Relaxed surfaces of Ni3Ir2P3 (I4/mmm)

Miller indices refer to the conventional cell with roughly a = 3.8 Å, c = 29.8 Å. A slab's termination, or an adsorbate's site, needn't be the most stable one. Unless it was free, the lattice is the bulk crystal's, which may come from another functional.

A (001) slab (4 Ir, 6 Ni and 6 P atoms), relaxed in RPBE:
16
Lattice="3.8995 0 0 0 3.8995 0 0 0 27.3351" pbc="T T F"
P 0 0 7.087
Ir 1.95 0 8.416
Ir 0 1.95 8.416
P 1.95 1.95 9.795
Ni 1.95 0 11.141
Ni 0 1.95 11.141
P 0 0 12.399
Ni 1.95 0 13.668
Ni 0 1.95 13.668
P 1.95 1.95 14.936
Ni 1.95 0 16.194
Ni 0 1.95 16.194
P 0 0 17.54
Ir 1.95 0 18.919
Ir 0 1.95 18.919
P 1.95 1.95 20.248

A (001) slab with H added as an adsorbate (1 H, 16 Ir, 24 Ni and 24 P atoms), relaxed in RPBE with the first 36 atoms held:
65
Lattice="7.799 0 0 0 7.799 0 0 0 27.3351" pbc="T T F"
P 0 0 5.837
P 3.9 0 5.837
P 0 3.9 5.837
P 3.9 3.9 5.837
Ir 1.95 0 7.166
Ir 5.849 0 7.166
Ir 0 1.95 7.166
Ir 3.9 1.95 7.166
Ir 1.95 3.9 7.166
Ir 5.849 3.9 7.166
Ir 0 5.849 7.166
Ir 3.9 5.849 7.166
P 1.95 1.95 8.545
P 5.849 1.95 8.545
P 1.95 5.849 8.545
P 5.849 5.849 8.545
Ni 1.95 0 9.891
Ni 5.849 0 9.891
Ni 0 1.95 9.891
Ni 3.9 1.95 9.891
Ni 1.95 3.9 9.891
Ni 5.849 3.9 9.891
Ni 0 5.849 9.891
Ni 3.9 5.849 9.891
P 0 0 11.149
P 3.9 0 11.149
P 0 3.9 11.149
P 3.9 3.9 11.149
Ni 1.95 0 12.418
Ni 5.849 0 12.418
Ni 0 1.95 12.418
Ni 3.9 1.95 12.418
Ni 1.95 3.9 12.418
Ni 5.849 3.9 12.418
Ni 0 5.849 12.418
Ni 3.9 5.849 12.418
P 1.95 1.95 13.692
P 5.849 1.95 13.681
P 1.95 5.849 13.681
P 5.849 5.849 13.681
Ni 3.911 1.95 14.947
Ni 7.787 1.95 14.947
Ni 1.95 3.911 14.947
Ni 5.849 3.902 14.932
Ni 3.902 5.849 14.932
Ni 7.796 5.849 14.932
Ni 1.95 7.787 14.947
Ni 5.849 7.796 14.932
P 0.012 0.012 16.282
P 3.888 0.012 16.282
P 0.012 3.888 16.282
P 3.888 3.888 16.282
Ir 5.849 0.006 17.635
Ir 5.849 3.894 17.635
Ir 0.006 5.849 17.635
Ir 3.894 5.849 17.635
Ir 3.902 1.95 17.699
Ir 7.797 1.95 17.699
Ir 1.95 3.902 17.699
Ir 1.95 7.797 17.699
P 1.95 1.95 18.949
P 5.849 5.849 18.95
P 5.849 1.95 19.017
P 1.95 5.849 19.017
H 1.95 1.95 20.378

A (001) slab with S added as an adsorbate (16 Ir, 24 Ni, 24 P and 1 S atoms), relaxed in RPBE with the first 36 atoms held:
65
Lattice="7.799 0 0 0 7.799 0 0 0 27.3351" pbc="T T F"
P 0 0 5.837
P 3.9 0 5.837
P 0 3.9 5.837
P 3.9 3.9 5.837
Ir 1.95 0 7.166
Ir 5.849 0 7.166
Ir 0 1.95 7.166
Ir 3.9 1.95 7.166
Ir 1.95 3.9 7.166
Ir 5.849 3.9 7.166
Ir 0 5.849 7.166
Ir 3.9 5.849 7.166
P 1.95 1.95 8.545
P 5.849 1.95 8.545
P 1.95 5.849 8.545
P 5.849 5.849 8.545
Ni 1.95 0 9.891
Ni 5.849 0 9.891
Ni 0 1.95 9.891
Ni 3.9 1.95 9.891
Ni 1.95 3.9 9.891
Ni 5.849 3.9 9.891
Ni 0 5.849 9.891
Ni 3.9 5.849 9.891
P 0 0 11.149
P 3.9 0 11.149
P 0 3.9 11.149
P 3.9 3.9 11.149
Ni 1.95 0 12.418
Ni 5.849 0 12.418
Ni 0 1.95 12.418
Ni 3.9 1.95 12.418
Ni 1.95 3.9 12.418
Ni 5.849 3.9 12.418
Ni 0 5.849 12.418
Ni 3.9 5.849 12.418
P 1.95 1.95 13.682
P 5.849 1.95 13.681
P 1.95 5.849 13.691
P 5.849 5.849 13.682
Ni 1.95 0.009 14.944
Ni 5.849 0.002 14.937
Ni 3.901 1.95 14.937
Ni 7.797 1.95 14.937
Ni 1.95 3.891 14.944
Ni 5.849 3.898 14.937
Ni 3.908 5.849 14.944
Ni 7.79 5.849 14.944
P 0.009 3.909 16.285
P 3.89 3.909 16.285
P 0.009 7.79 16.285
P 3.89 7.79 16.285
Ir 0.003 1.95 17.641
Ir 3.896 1.95 17.641
Ir 5.849 3.903 17.641
Ir 5.849 7.796 17.641
Ir 1.95 3.91 17.682
Ir 0.01 5.849 17.682
Ir 3.889 5.849 17.682
Ir 1.95 7.789 17.682
P 1.95 1.95 18.982
P 5.849 1.95 18.965
P 1.95 5.849 19.046
P 5.849 5.849 18.982
S 1.95 5.849 21
